Relaxed structures from a DFT study of Ca on C's site in SiC (P63mc)

They can include metastable forms and reference structures, such as a clean host or a free molecule. Learned potentials proposed many of the starting structures, and made any amorphous part.

A periodic cell (C47CaSi48, charge +4), relaxed in r2SCAN:
96
Lattice="0 0 10.0772 9.2335 5.3309 0 0 10.6619 0" pbc="T T T"
Si 6.144 5.333 0.031
Si 0.002 5.359 0.026
Si 3.105 5.372 0.018
Si 1.552 7.977 0.02
Si 4.587 8.015 0.022
Si 3.095 10.663 0.022
Si 6.138 10.696 0.021
Si 4.659 13.345 0.016
Si 7.687 13.305 0.023
Si 9.208 7.114 1.214
C 1.571 2.692 1.751
C 7.69 8.012 1.812
C 0.004 10.661 1.798
C 4.63 2.683 1.901
C 0.004 5.345 1.906
C 3.09 5.345 1.902
C 6.156 5.34 1.907
C 1.538 8.007 1.904
C 4.624 8.01 1.904
C 3.086 10.672 1.905
C 6.159 10.668 1.905
C 7.703 13.338 1.905
Si 1.546 4.466 2.477
Si 4.622 4.455 2.534
Si 7.689 4.455 2.507
Si 0.001 7.12 2.536
Si 3.08 7.126 2.528
Si 6.159 7.111 2.511
Si 1.544 9.783 2.495
Si 4.622 9.78 2.536
Si 7.702 9.781 2.505
Si 3.101 12.449 2.472
Si 6.165 12.443 2.529
Ca 0.272 1.817 3.553
C 3.035 1.793 4.41
C 1.524 4.431 4.409
C 7.68 4.449 4.422
C 4.619 4.456 4.426
C 3.063 7.139 4.412
C 6.15 7.11 4.423
C 7.713 9.732 4.421
C 1.494 9.838 4.419
C 4.597 9.788 4.427
C 6.155 12.426 4.413
C 9.225 12.434 4.428
Si 4.654 2.687 5.048
Si 3.108 5.377 5.047
Si 6.148 5.341 5.065
Si 1.519 7.995 5.053
Si 4.59 8.019 5.051
Si 3.066 10.671 5.066
Si 6.135 10.661 5.053
Si 9.221 10.666 5.066
Si 7.686 13.301 5.051
Si 7.537 8.043 5.228
Si 1.884 2.891 5.315
Si 9.172 15.793 5.261
C 4.631 2.677 6.927
C 0.002 5.333 6.949
C 3.087 5.354 6.926
C 1.539 8 6.929
C 4.605 8.011 6.929
C 3.072 10.678 6.948
C 6.15 10.675 6.929
C 7.692 13.323 6.929
C 6.162 5.344 6.954
C 7.666 8.017 7.044
C 1.567 2.694 7.06
C 9.226 15.97 7.059
Si 3.165 3.615 7.597
Si 1.547 6.225 7.572
Si 4.625 6.247 7.574
Si 7.682 6.228 7.602
Si 3.068 8.891 7.572
Si 6.098 8.927 7.577
Si 9.222 8.91 7.59
Si 1.55 11.545 7.588
Si 4.619 11.568 7.572
Si 7.686 11.551 7.574
Si 6.174 14.223 7.574
Si 9.232 14.151 7.585
C 3.171 3.617 9.443
C 0.002 8.797 9.445
C 6.073 8.945 9.442
C 1.534 0.905 9.484
C 0.003 3.555 9.488
C 1.552 6.213 9.465
C 4.634 6.25 9.466
C 7.709 6.239 9.503
C 3.059 8.897 9.465
C 7.689 11.542 9.467
C 4.61 11.58 9.466
C 6.183 14.229 9.465
Si 1.669 2.75 9.948
Si 7.566 8.088 9.971
Si 0.006 10.523 9.965

A periodic cell (C47CaSi48, charge +1, atomic moments summing to 0.4 μB), relaxed in r2SCAN:
96
Lattice="0 0 10.0772 9.2335 5.3309 0 0 10.6619 0" pbc="T T T"
Si 1.522 7.998 0.004
Si 4.589 8.008 0.002
Si 6.134 10.674 0.003
Si 7.675 13.325 0.002
Si 9.178 7.087 1.602
C 1.564 2.698 1.801
C 4.621 2.679 1.877
C 6.144 5.342 1.878
C 3.08 5.356 1.874
C 1.518 8.007 1.895
C 4.592 8.007 1.886
C 7.626 8.023 1.858
C 3.059 10.665 1.879
C 6.138 10.665 1.894
C 9.212 10.672 1.878
C 7.675 13.327 1.888
C 9.207 15.94 1.856
Si 7.656 4.437 2.515
Si 1.545 4.499 2.467
Si 4.612 4.456 2.506
Si 3.057 7.128 2.525
Si 6.116 7.105 2.514
Si 1.515 9.783 2.514
Si 4.596 9.776 2.519
Si 7.675 9.775 2.512
Si 3.105 12.441 2.472
Si 6.146 12.436 2.525
Si 9.21 12.447 2.518
Ca 0.609 2.221 3.922
C 1.529 4.481 4.38
C 4.614 4.458 4.377
C 3.033 7.142 4.414
C 6.049 7.082 4.409
C 7.702 9.682 4.419
C 1.452 9.844 4.417
C 4.575 9.779 4.41
C 3.078 12.436 4.377
C 6.144 12.408 4.414
C 9.2 12.428 4.409
C 7.61 15.053 4.409
Si 6.103 5.313 5.039
Si 1.486 8.009 5.046
Si 4.547 8.015 5.044
Si 6.124 10.637 5.047
Si 3.039 10.68 5.043
Si 9.217 10.652 5.046
Si 7.66 13.287 5.044
Si 4.624 2.692 5.062
Si 3.093 5.352 5.064
Si 9.055 5.248 5.153
Si 7.488 7.917 5.171
Si 2.304 3.124 5.426
C 6.127 5.332 6.926
C 1.511 8.012 6.923
C 4.59 8.019 6.922
C 3.057 10.675 6.919
C 6.139 10.658 6.922
C 9.22 10.667 6.92
C 7.684 13.319 6.922
C 1.503 2.666 7.017
C 9.189 5.314 6.99
C 3.071 5.402 6.96
C 7.641 7.994 6.997
C 4.656 13.311 6.958
Si 1.519 0.884 7.546
Si 9.204 8.9 7.549
Si 3.121 3.597 7.552
Si 1.527 6.24 7.566
Si 7.65 6.209 7.584
Si 4.605 6.254 7.571
Si 3.051 8.893 7.554
Si 6.101 8.908 7.572
Si 7.672 11.549 7.555
Si 4.611 11.554 7.567
Si 6.163 14.213 7.57
Si 9.21 14.187 7.566
C 3.109 3.589 9.435
C 7.657 6.214 9.448
C 3.053 8.887 9.449
C 6.106 8.911 9.446
C 9.21 8.917 9.428
C 1.539 11.54 9.426
C 7.67 11.555 9.449
C 9.216 14.185 9.442
C 6.156 3.565 9.458
C 1.524 6.228 9.459
C 4.614 6.241 9.458
C 4.6 11.558 9.46
Si 1.555 2.693 9.969
Si 7.644 8.023 10.003
Si 9.216 15.958 10.002
Si 4.618 2.679 10.067
Si 6.134 5.335 10.076
Si 3.076 5.352 10.064
Si 3.066 10.66 10.064
Si 9.212 10.681 10.063

A periodic cell (C47CaSi48, charge +1, atomic moments summing to 0.5 μB), relaxed in r2SCAN:
96
Lattice="0 0 10.0772 9.2335 5.3309 0 0 10.6619 0" pbc="T T T"
Si 4.62 7.991 0.001
Si 6.157 10.663 0.002
Si 0.046 1.816 1.586
C 1.614 2.697 1.848
C 0.007 10.614 1.811
C 0.012 5.316 1.875
C 3.092 5.332 1.883
C 6.159 5.322 1.878
C 1.553 7.978 1.877
C 4.63 7.993 1.89
C 7.68 8.011 1.866
C 3.09 10.658 1.874
C 6.162 10.655 1.886
C 4.631 13.321 1.887
C 7.703 13.288 1.868
Si 4.618 4.436 2.514
Si 1.552 4.455 2.514
Si 0.014 7.086 2.505
Si 3.096 7.102 2.519
Si 6.162 7.104 2.502
Si 1.567 9.748 2.479
Si 4.627 9.771 2.517
Si 7.706 9.785 2.512
Si 3.093 12.432 2.516
Si 6.156 12.425 2.521
Si 7.669 15.039 2.459
Ca 8.916 6.401 3.921
C 3.051 1.791 4.409
C 1.566 4.499 4.402
C 4.632 4.456 4.404
C 0.02 7.081 4.38
C 3.123 7.115 4.409
C 6.252 7.124 4.421
C 1.561 9.778 4.369
C 4.617 9.78 4.408
C 7.686 9.869 4.406
C 6.14 12.445 4.41
C 7.671 15.062 4.383
Si 4.611 2.681 5.036
Si 3.108 5.349 5.037
Si 0.025 5.355 5.033
Si 4.64 8.012 5.044
Si 3.072 10.675 5.033
Si 6.125 10.702 5.042
Si 1.525 2.774 5.099
Si 6.165 5.322 5.051
Si 1.554 7.958 5.051
Si 7.716 13.275 5.067
Si 7.606 8.235 5.201
Si 0.014 9.775 5.399
C 0.01 5.334 6.919
C 3.098 5.327 6.916
C 6.163 5.32 6.921
C 1.588 7.958 6.947
C 4.633 7.994 6.921
C 3.08 10.653 6.912
C 6.146 10.657 6.923
C 4.62 13.324 6.916
C 1.559 2.689 6.968
C 9.23 5.343 6.999
C 7.686 8.025 7.008
C 7.659 13.277 6.96
Si 3.111 3.566 7.55
Si 1.558 11.556 7.535
Si 0.023 3.573 7.571
Si 1.567 6.198 7.565
Si 4.624 6.22 7.553
Si 7.686 6.218 7.551
Si 0.004 8.808 7.553
Si 3.093 8.873 7.56
Si 6.127 8.903 7.579
Si 7.687 11.524 7.569
Si 4.616 11.554 7.552
Si 6.157 14.196 7.562
C 0.017 3.571 9.441
C 3.123 3.569 9.432
C 4.627 6.222 9.446
C 7.678 6.205 9.426
C 0.011 8.833 9.436
C 1.573 11.538 9.419
C 4.628 11.552 9.447
C 1.555 6.203 9.454
C 3.089 8.878 9.454
C 6.137 8.898 9.452
C 7.7 11.526 9.455
C 6.17 14.207 9.454
Si 1.593 2.682 9.992
Si 7.679 8.006 10.003
Si 0.009 10.621 9.974
Si 0.012 5.33 10.072
Si 3.094 5.331 10.074
Si 6.152 5.321 10.062
Si 1.553 7.977 10.068
Si 3.098 10.655 10.061
Si 4.633 13.322 10.075
Si 7.702 13.3 10.06

A periodic cell (C47CaSi48, charge +1, atomic moments summing to 0.5 μB), relaxed in r2SCAN:
96
Lattice="0 0 10.0772 9.2335 5.3309 0 0 10.6619 0" pbc="T T T"
Si 0.018 5.335 0.001
Si 6.174 5.341 0.009
Si 1.553 7.992 0.021
Si 4.607 8.016 -0.001
Si 3.09 10.675 0.001
Si 6.159 10.676 0.02
Si 7.707 13.309 0
C 1.771 2.799 1.707
C 0.026 5.337 1.887
C 3.124 5.367 1.879
C 6.193 5.352 1.923
C 1.554 8.004 1.905
C 4.593 8.039 1.885
C 7.743 8.029 1.872
C 0.053 10.688 1.873
C 3.096 10.681 1.887
C 6.17 10.671 1.905
C 4.671 13.349 1.879
C 7.72 13.286 1.885
Si 0.316 1.961 2.212
Si 1.589 4.492 2.498
Si 4.635 4.453 2.528
Si 0.03 7.099 2.533
Si 3.082 7.12 2.533
Si 6.09 7.176 2.467
Si 1.57 9.781 2.532
Si 4.623 9.804 2.533
Si 7.717 9.796 2.531
Si 6.168 12.437 2.533
Si 3.145 12.458 2.498
Si 7.72 15.014 2.467
Ca 8.109 6.46 3.739
C 3.038 1.768 4.381
C 1.512 4.412 4.382
C 4.601 4.433 4.416
C 3.071 7.078 4.421
C 1.603 9.701 4.43
C 4.609 9.777 4.424
C 7.664 9.864 4.429
C 6.126 12.447 4.421
C 9.232 12.43 4.424
C 6.096 7.151 4.471
C 7.702 15.032 4.471
Si 1.339 2.55 4.897
Si 4.575 2.658 5.032
Si 0.014 5.331 5.04
Si 3.051 5.299 5.032
Si 3.085 10.673 5.04
Si 6.1 5.298 5.1
Si 1.55 7.942 5.057
Si 4.565 8.011 5.075
Si 6.114 10.698 5.057
Si 7.682 13.275 5.075
Si 7.52 8.243 5.274
Si 0.127 10.39 5.273
C 1.497 2.641 6.871
C 0 5.326 6.927
C 3.071 5.329 6.91
C 1.533 7.981 6.944
C 3.073 10.664 6.927
C 6.14 10.663 6.943
C 4.612 13.322 6.909
C 6.149 5.327 6.959
C 4.593 8.001 6.956
C 7.687 13.304 6.956
C 7.648 8.027 7.068
C 0.003 10.606 7.068
Si 3.067 3.547 7.491
Si 1.55 0.896 7.567
Si 0.013 3.559 7.567
Si 1.542 6.207 7.565
Si 4.602 6.22 7.571
Si 7.686 6.213 7.597
Si 3.06 8.89 7.573
Si 6.105 8.91 7.624
Si 7.69 11.531 7.573
Si 4.607 11.558 7.565
Si 6.149 14.202 7.571
Si 9.23 14.159 7.625
C 1.565 0.906 9.447
C 0.029 3.567 9.447
C 3.136 3.587 9.371
C 1.556 6.222 9.459
C 4.636 6.238 9.465
C 7.71 6.228 9.478
C 0.013 8.864 9.495
C 3.073 8.898 9.461
C 6.144 8.906 9.494
C 7.704 11.539 9.461
C 4.628 11.563 9.459
C 6.181 14.223 9.465
Si 1.62 2.712 9.961
Si 4.637 2.681 10.062
Si 3.101 5.34 10.062
Si 7.709 8.018 10.063
Si 0.027 10.663 10.064

A periodic cell (C47CaSi48, charge +3, atomic moments summing to 0.5 μB), relaxed in r2SCAN:
96
Lattice="0 0 10.0772 9.2335 5.3309 0 0 10.6619 0" pbc="T T T"
Si 6.13 5.328 0.007
Si 3.078 5.362 0.006
Si 1.527 7.993 0.006
Si 4.586 8.005 0.003
Si 6.137 10.671 0.007
Si 4.634 13.328 0.006
Si 7.677 13.314 0.004
Si 9.16 7.074 1.638
C 1.543 2.679 1.806
C 7.632 8.011 1.85
C 4.627 2.674 1.889
C 6.139 5.333 1.89
C 3.081 5.354 1.889
C 1.518 8.008 1.895
C 4.598 8.005 1.887
C 3.064 10.667 1.892
C 6.147 10.655 1.896
C 9.221 10.665 1.892
C 7.681 13.324 1.888
C 9.206 15.946 1.85
Si 4.608 4.449 2.512
Si 7.652 4.429 2.517
Si 1.549 4.493 2.468
Si 3.058 7.138 2.516
Si 6.113 7.096 2.517
Si 1.521 9.782 2.513
Si 4.604 9.773 2.523
Si 7.684 9.77 2.513
Si 3.114 12.44 2.469
Si 6.159 12.425 2.517
Si 9.216 12.446 2.522
Ca 0.635 2.178 3.947
C 3.1 1.798 4.405
C 4.592 4.439 4.406
C 1.563 4.474 4.407
C 6.053 7.077 4.411
C 3.037 7.172 4.404
C 7.719 9.669 4.418
C 4.584 9.782 4.415
C 1.453 9.862 4.417
C 6.178 12.388 4.405
C 9.214 12.424 4.414
C 7.608 15.05 4.412
Si 3.106 5.429 5.037
Si 1.485 8.023 5.049
Si 4.56 8.022 5.048
Si 6.14 10.622 5.049
Si 4.702 13.319 5.035
Si 7.679 13.284 5.047
Si 6.108 5.314 5.051
Si 3.051 10.675 5.056
Si 9.222 10.651 5.057
Si 9.051 5.235 5.163
Si 7.502 7.906 5.166
Si 2.295 3.113 5.424
C 6.137 5.329 6.934
C 3.069 5.357 6.933
C 1.518 8.005 6.924
C 4.59 8.007 6.926
C 3.062 10.668 6.927
C 6.143 10.656 6.924
C 9.222 10.664 6.928
C 4.623 13.323 6.931
C 7.679 13.316 6.925
C 1.541 2.679 7.008
C 9.196 5.314 6.997
C 7.653 7.99 6.998
Si 3.138 3.6 7.638
Si 1.522 6.232 7.567
Si 4.614 6.242 7.568
Si 7.659 6.21 7.591
Si 3.054 8.888 7.563
Si 6.106 8.902 7.573
Si 9.207 8.904 7.551
Si 1.53 11.535 7.55
Si 4.608 11.546 7.566
Si 7.675 11.545 7.564
Si 6.162 14.217 7.569
Si 9.213 14.18 7.571
C 6.102 8.909 9.447
C 9.215 8.898 9.438
C 1.531 11.544 9.438
C 9.217 14.174 9.445
C 3.11 3.584 9.479
C 6.155 3.558 9.456
C 1.531 6.22 9.459
C 4.61 6.234 9.455
C 7.668 6.214 9.466
C 3.053 8.889 9.455
C 7.676 11.544 9.456
C 4.603 11.559 9.459
Si 1.56 2.689 9.974
Si 7.626 8.029 9.989
Si 9.217 15.933 9.99
Si 3.072 10.658 10.074
Si 9.217 10.675 10.073

A periodic cell (C47CaSi48, charge +3, atomic moments summing to 0.5 μB), relaxed in r2SCAN:
96
Lattice="0 0 10.0772 9.2335 5.3309 0 0 10.6619 0" pbc="T T T"
Si 9.138 7.121 1.576
C 1.541 2.69 1.794
C 9.202 5.318 1.849
C 7.614 8.033 1.832
C 4.633 2.689 1.871
C 6.134 5.342 1.88
C 3.067 5.354 1.883
C 1.513 8.013 1.886
C 4.592 8.009 1.877
C 3.059 10.677 1.886
C 6.137 10.667 1.884
C 9.214 10.671 1.881
C 7.68 13.335 1.879
Si 3.135 12.456 2.443
Si 7.649 4.442 2.506
Si 1.529 4.482 2.469
Si 4.601 4.46 2.504
Si 3.053 7.137 2.506
Si 6.111 7.106 2.507
Si 1.514 9.781 2.495
Si 4.6 9.777 2.512
Si 7.675 9.782 2.505
Si 6.157 12.435 2.507
Si 9.21 12.45 2.512
Ca 0.749 1.841 3.879
C 3.117 1.808 4.401
C 4.586 4.447 4.397
C 7.593 4.384 4.405
C 1.527 4.459 4.388
C 6.074 7.087 4.4
C 3.034 7.167 4.395
C 7.699 9.696 4.402
C 4.578 9.78 4.403
C 1.442 9.875 4.414
C 6.166 12.395 4.395
C 9.211 12.431 4.403
Si 6.099 5.327 5.041
Si 3.094 5.416 5.025
Si 1.484 8.019 5.041
Si 4.571 8.017 5.035
Si 6.135 10.627 5.036
Si 9.204 10.651 5.039
Si 4.694 13.331 5.033
Si 7.669 13.277 5.038
Si 7.572 7.909 5.121
Si 3.061 10.674 5.056
Si 9.025 15.836 5.202
Si 2.213 3.099 5.392
C 6.132 5.335 6.923
C 3.062 5.356 6.918
C 1.515 8.008 6.917
C 4.585 8.007 6.913
C 3.061 10.672 6.921
C 6.137 10.661 6.912
C 9.218 10.667 6.913
C 4.625 13.329 6.923
C 7.678 13.318 6.917
C 1.538 2.68 7.007
C 9.191 5.314 7.009
C 7.655 7.995 6.974
Si 6.105 8.903 7.549
Si 9.198 8.907 7.54
Si 1.531 11.537 7.548
Si 3.138 3.601 7.616
Si 6.161 3.561 7.559
Si 1.518 6.232 7.555
Si 4.607 6.243 7.557
Si 7.649 6.223 7.582
Si 3.053 8.889 7.555
Si 7.67 11.546 7.553
Si 4.609 11.552 7.558
Si 9.21 14.176 7.576
C 1.53 0.888 9.43
C 6.153 3.565 9.445
C 1.525 6.226 9.448
C 4.602 6.237 9.445
C 3.05 8.894 9.447
C 6.092 8.918 9.426
C 9.209 8.907 9.427
C 4.598 11.567 9.45
C 7.671 11.552 9.445
C 9.214 14.181 9.445
C 3.105 3.59 9.461
C 7.66 6.225 9.457
Si 1.558 2.698 9.964
Si 7.612 8.043 9.97
Si 9.214 15.946 9.986
Si 4.63 2.676 10.065
Si 6.124 5.334 10.074
Si 3.07 5.365 10.075
Si 1.524 7.998 10.074
Si 4.582 8.009 10.07
Si 3.068 10.664 10.063
Si 6.132 10.678 10.072
Si 9.211 10.684 10.065
Si 7.673 13.321 10.074

A periodic cell (C47CaSi48, charge +4), relaxed in HSE06:
96
Lattice="0 0 10.0772 9.2335 5.3309 0 0 10.6619 0" pbc="T T T"
Si 0.003 5.345 0.024
Si 6.145 5.325 0.013
Si 3.095 5.352 0.019
Si 1.554 7.968 0.022
Si 4.585 8.003 0.013
Si 3.09 10.659 0.022
Si 6.138 10.687 0.023
Si 4.642 13.332 0.019
Si 7.682 13.293 0.011
Si 0.085 1.829 1.436
C 1.595 2.699 1.833
C 7.694 7.997 1.809
C 0 10.654 1.796
C 4.618 2.667 1.905
C 0.003 5.331 1.906
C 3.081 5.334 1.905
C 6.159 5.332 1.915
C 1.535 7.997 1.906
C 4.6 8.011 1.9
C 3.078 10.665 1.906
C 6.155 10.656 1.906
C 7.696 13.298 1.897
Si 4.606 4.438 2.538
Si 1.538 4.457 2.53
Si 0.007 7.1 2.535
Si 3.072 7.104 2.53
Si 6.107 7.121 2.475
Si 1.551 9.771 2.495
Si 4.614 9.783 2.537
Si 7.701 9.786 2.504
Si 3.085 12.433 2.53
Si 6.144 12.431 2.53
Si 7.676 15.045 2.464
Ca 8.572 6.679 3.677
C 3.045 1.786 4.424
C 1.535 4.437 4.423
C 4.632 4.455 4.426
C 0.007 7.109 4.428
C 3.102 7.101 4.417
C 6.223 7.138 4.433
C 1.567 9.768 4.413
C 4.615 9.785 4.428
C 7.698 9.822 4.418
C 6.142 12.459 4.417
C 7.739 15.126 4.429
Si 1.525 2.685 5.131
Si 4.598 2.682 5.053
Si 0.023 5.343 5.063
Si 3.086 5.322 5.053
Si 6.148 5.33 5.083
Si 1.569 7.938 5.052
Si 4.596 8.019 5.058
Si 3.092 10.683 5.064
Si 6.118 10.713 5.054
Si 7.687 13.282 5.057
Si 7.429 8.279 5.314
Si 0.082 10.198 5.332
C 4.621 2.667 6.93
C 0.001 5.328 6.949
C 3.082 5.338 6.93
C 6.155 5.331 6.948
C 1.542 7.986 6.933
C 4.609 7.999 6.935
C 3.074 10.665 6.947
C 6.146 10.67 6.934
C 7.69 13.317 6.935
C 1.546 2.673 6.994
C 7.672 8.021 7.066
C 0.005 10.632 7.058
Si 0.02 3.572 7.597
Si 3.112 3.576 7.553
Si 1.549 6.207 7.576
Si 4.61 6.225 7.576
Si 7.669 6.208 7.586
Si -0.001 8.793 7.616
Si 3.069 8.887 7.575
Si 6.084 8.928 7.61
Si 7.689 11.538 7.576
Si 1.564 11.562 7.589
Si 4.611 11.565 7.576
Si 6.154 14.208 7.575
C 3.156 3.6 9.432
C 1.537 0.902 9.488
C 0.011 3.547 9.493
C 1.548 6.206 9.468
C 4.627 6.236 9.47
C 7.696 6.22 9.469
C 0.002 8.807 9.466
C 3.061 8.89 9.466
C 6.091 8.926 9.466
C 7.69 11.531 9.465
C 4.609 11.565 9.468
C 6.174 14.216 9.469
Si 1.659 2.735 9.962
Si 7.606 8.043 9.968
Si 9.23 15.893 9.964

A periodic cell (C47CaSi48, charge +3, net moment 1 μB), relaxed in HSE06:
96
Lattice="0 0 10.0772 9.2335 5.3309 0 0 10.6619 0" pbc="T T T"
Si 0.027 0.017 0.014
Si 6.163 5.335 0.018
Si 1.563 7.99 0.012
Si 4.622 8.001 0.017
Si 7.723 8.011 0.014
Si 6.162 10.686 0.012
Si 7.702 13.329 0.017
C 1.645 2.726 1.808
C 0.048 0.041 1.932
C 4.657 2.691 1.857
C 0.019 5.345 1.879
C 3.12 5.352 1.857
C 6.192 5.352 1.917
C 1.569 8.001 1.892
C 4.652 8.013 1.901
C 7.754 8.017 1.932
C 3.099 10.671 1.879
C 6.175 10.685 1.893
C 7.726 13.349 1.901
Si 0.163 1.871 2.431
Si 1.582 4.49 2.466
Si 4.641 4.456 2.498
Si 0.025 7.117 2.505
Si 3.111 7.113 2.492
Si 6.19 7.132 2.519
Si 1.573 9.772 2.506
Si 4.637 9.791 2.506
Si 7.71 9.803 2.506
Si 3.141 12.452 2.466
Si 6.177 12.465 2.492
Si 7.733 15.122 2.519
C 4.629 4.449 4.397
C 1.566 4.5 4.361
C 0.011 7.109 4.411
C 3.109 7.072 4.388
C 6.149 7.121 4.441
C 1.624 9.707 4.402
C 4.625 9.783 4.412
C 7.68 9.878 4.402
C 3.141 12.434 4.361
C 6.141 12.483 4.387
C 7.704 15.092 4.441
Si 1.678 2.746 4.881
Si 4.629 2.69 5.03
Si 0.022 5.339 5.045
Si 3.106 5.329 5.029
Ca 8.585 6.736 5.045
Si 1.609 7.89 5.038
Si 3.097 10.677 5.046
Si 6.099 10.777 5.038
Si 6.12 5.31 5.076
Si 4.544 8.007 5.054
Si 7.669 13.259 5.054
Si 6.978 8.506 5.319
Si 0.085 9.791 5.317
C 1.476 2.63 6.806
C 4.612 2.663 6.906
C 3.074 5.327 6.905
C 6.141 5.322 6.942
C 1.54 7.983 6.93
C 4.597 7.995 6.941
C 3.075 10.66 6.919
C 6.145 10.669 6.93
C 9.231 10.66 6.919
C 7.684 13.31 6.941
C 7.64 8.006 6.967
C 9.215 15.942 6.967
Si 3.069 3.549 7.503
Si 9.227 8.897 7.54
Si 1.547 11.538 7.54
Si 1.543 6.201 7.565
Si 4.601 6.216 7.574
Si 7.643 6.189 7.628
Si 3.069 8.888 7.575
Si 7.693 11.54 7.575
Si 4.604 11.562 7.565
Si 6.146 14.203 7.574
Si 6.092 8.913 7.653
Si 9.226 14.146 7.651
C 1.55 0.901 9.43
C 0.017 3.557 9.43
C 3.095 3.564 9.389
C 1.552 6.223 9.448
C 4.626 11.559 9.448
C 6.176 3.565 9.457
C 4.636 6.231 9.457
C 7.711 6.228 9.485
C 0.017 8.885 9.505
C 3.089 8.891 9.459
C 6.164 8.899 9.506
C 7.705 11.556 9.459
Si 1.577 2.687 10.018
Si 4.629 2.678 10.049
Si 3.095 5.335 10.049
Si 0.012 5.338 10.065
Si 3.09 10.669 10.065

A periodic cell (C47CaSi48, charge +2), relaxed in HSE06:
96
Lattice="0 0 10.0772 9.2335 5.3309 0 0 10.6619 0" pbc="T T T"
Si 6.163 5.335 0.015
Si 1.561 7.991 0.011
Si 4.624 8.005 0.016
Si 7.719 8.012 0.013
Si 0.026 10.674 0.012
Si 6.162 10.683 0.011
Si 7.706 13.329 0.015
C 1.642 2.724 1.81
C 0.048 0.038 1.929
C 4.657 2.69 1.858
C 0.02 5.343 1.874
C 3.12 5.352 1.857
C 6.19 5.35 1.909
C 1.57 8 1.892
C 4.652 8.013 1.902
C 7.753 8.018 1.929
C 3.098 10.673 1.874
C 6.175 10.686 1.893
C 7.727 13.349 1.901
Si 0.159 1.868 2.445
Si 1.581 4.489 2.468
Si 4.642 4.457 2.5
Si 7.731 4.463 2.523
Si 0.027 7.114 2.509
Si 3.113 7.115 2.502
Si 6.191 7.129 2.524
Si 1.574 9.772 2.51
Si 4.636 9.794 2.509
Si 7.712 9.803 2.511
Si 3.139 12.452 2.468
Si 6.179 12.465 2.502
C 4.628 4.448 4.396
C 1.568 4.497 4.362
C 0.015 7.096 4.407
C 3.112 7.078 4.395
C 6.148 7.11 4.438
C 1.631 9.706 4.398
C 4.616 9.792 4.408
C 7.683 9.882 4.399
C 3.139 12.436 4.363
C 6.148 12.482 4.395
C 7.695 15.098 4.438
Si 1.679 2.746 4.887
Si 4.635 2.688 5.028
Si 0.02 5.335 5.041
Si 3.108 5.335 5.028
Si 1.602 7.903 5.043
Si 3.093 10.676 5.041
Si 6.107 10.764 5.042
Si 6.122 5.311 5.069
Ca 8.581 6.737 5.055
Si 4.561 8.016 5.059
Si 7.686 13.27 5.058
Si 6.978 8.497 5.32
Si 0.08 9.799 5.317
C 1.482 2.633 6.805
C 4.61 2.666 6.905
C 3.075 5.324 6.905
C 6.143 5.323 6.94
C 1.549 7.973 6.938
C 4.59 7.994 6.947
C 3.073 10.66 6.92
C 6.14 10.682 6.938
C 9.23 10.658 6.92
C 7.679 13.307 6.947
C 7.639 8.001 6.978
C 9.209 15.944 6.977
Si 3.069 3.549 7.498
Si 9.225 8.892 7.536
Si 1.541 11.539 7.536
Si 1.546 6.2 7.564
Si 4.601 6.219 7.57
Si 7.649 6.193 7.627
Si 3.068 8.882 7.574
Si 6.095 8.913 7.631
Si 7.688 11.543 7.574
Si 4.604 11.565 7.564
Si 6.148 14.202 7.57
Si 9.227 14.15 7.629
C 1.548 0.902 9.428
C 0.017 3.554 9.428
C 3.094 3.563 9.389
C 1.552 6.22 9.448
C 4.624 11.56 9.448
C 4.635 6.232 9.456
C 7.709 6.227 9.487
C 0.018 8.881 9.496
C 3.087 8.893 9.46
C 6.162 8.902 9.498
C 7.706 11.554 9.46
C 6.175 14.225 9.456
Si 1.575 2.686 10.019
Si 4.629 2.678 10.049
Si 3.095 5.335 10.049
Si 0.013 5.336 10.063
Si 3.089 10.67 10.064

A periodic cell (C47CaSi48, charge +1, net moment 1 μB), relaxed in HSE06:
96
Lattice="0 0 10.0772 9.2335 5.3309 0 0 10.6619 0" pbc="T T T"
Si 6.166 5.337 0.013
Si 1.556 7.989 0.006
Si 4.622 8.007 0.01
Si 6.158 10.68 0.006
Si 7.707 13.326 0.01
C 1.61 2.707 1.825
C 4.646 2.684 1.87
C 0.016 5.336 1.877
C 3.109 5.346 1.87
C 6.185 5.348 1.905
C 1.562 7.994 1.888
C 4.639 8.011 1.895
C 7.715 8.025 1.872
C 0.035 10.665 1.872
C 3.09 10.674 1.877
C 6.166 10.682 1.889
C 7.719 13.339 1.895
Si 0.088 1.828 2.454
Si 1.57 4.464 2.488
Si 4.638 4.454 2.505
Si 0.021 7.106 2.507
Si 3.104 7.111 2.504
Si 6.189 7.134 2.51
Si 1.557 9.774 2.497
Si 4.625 9.792 2.507
Si 7.705 9.788 2.498
Si 3.112 12.455 2.489
Si 6.172 12.459 2.504
Si 7.733 15.119 2.509
C 1.579 4.5 4.38
C 4.633 4.452 4.401
C 0.018 7.093 4.403
C 3.114 7.085 4.396
C 6.152 7.113 4.423
C 1.624 9.719 4.388
C 4.614 9.796 4.404
C 7.692 9.872 4.389
C 3.147 12.445 4.381
C 6.154 12.48 4.396
C 7.697 15.099 4.425
Si 1.663 2.738 4.962
Si 4.635 2.689 5.033
Si 0.029 5.329 5.035
Si 3.109 5.335 5.032
Ca 8.623 6.755 5.034
Si 1.6 7.911 5.037
Si 3.09 10.687 5.036
Si 6.112 10.758 5.037
Si 6.134 5.318 5.06
Si 4.568 8.021 5.051
Si 7.693 13.273 5.051
Si 6.979 8.497 5.318
Si 0.076 9.789 5.318
C 1.537 2.665 6.891
C 4.619 2.672 6.915
C 0.002 5.33 6.92
C 3.085 5.329 6.914
C 6.15 5.327 6.936
C 1.559 7.974 6.934
C 4.597 7.996 6.941
C 3.078 10.664 6.919
C 6.145 10.69 6.935
C 7.684 13.31 6.942
C 7.662 8.005 6.972
C 9.224 15.96 6.973
Si 0.014 3.564 7.549
Si 3.083 3.557 7.535
Si 1.554 11.556 7.549
Si 1.554 6.202 7.564
Si 4.607 6.223 7.569
Si 7.66 6.199 7.616
Si 0.003 8.822 7.613
Si 3.074 8.886 7.571
Si 6.102 8.918 7.614
Si 7.694 11.546 7.571
Si 4.609 11.571 7.564
Si 6.154 14.205 7.569
C 1.549 0.899 9.435
C 0.014 3.558 9.435
C 3.105 3.569 9.42
C 1.553 6.217 9.45
C 4.635 6.232 9.457
C 7.707 6.227 9.474
C 0.016 8.871 9.475
C 3.084 8.894 9.458
C 6.151 8.905 9.476
C 4.622 11.563 9.45
C 7.705 11.551 9.458
C 6.176 14.225 9.457
Si 1.57 2.683 10.041
Si 4.629 2.679 10.064
Si 0.013 5.331 10.069
Si 3.096 5.334 10.064
Si 7.707 8.016 10.075
Si 0.023 10.662 10.075
Si 3.084 10.673 10.069
